Relaxed surfaces of Mg2Al2Te2Se3 (P-3m1)

Miller indices refer to the conventional cell with roughly a = 4.1 Å, c = 17.3 Å. A slab's termination, or an adsorbate's site, needn't be the most stable one. Unless it was free, the lattice is the bulk crystal's, which may come from another functional.

A (0001) slab (2 Al, 2 Mg, 3 Se and 2 Te atoms), relaxed in r2SCAN+rVV10:
9
Lattice="4.0376 0 0 -2.0188 3.4967 0 0 0 27.2644" pbc="T T F"
Te 2.019 1.166 7.17
Al 0 2.331 8.424
Se 0 2.331 10.721
Mg 2.019 1.166 12.071
Se 0 0 13.632
Mg 0 2.331 15.194
Se 2.019 1.166 16.544
Al 2.019 1.166 18.84
Te 0 2.331 20.095
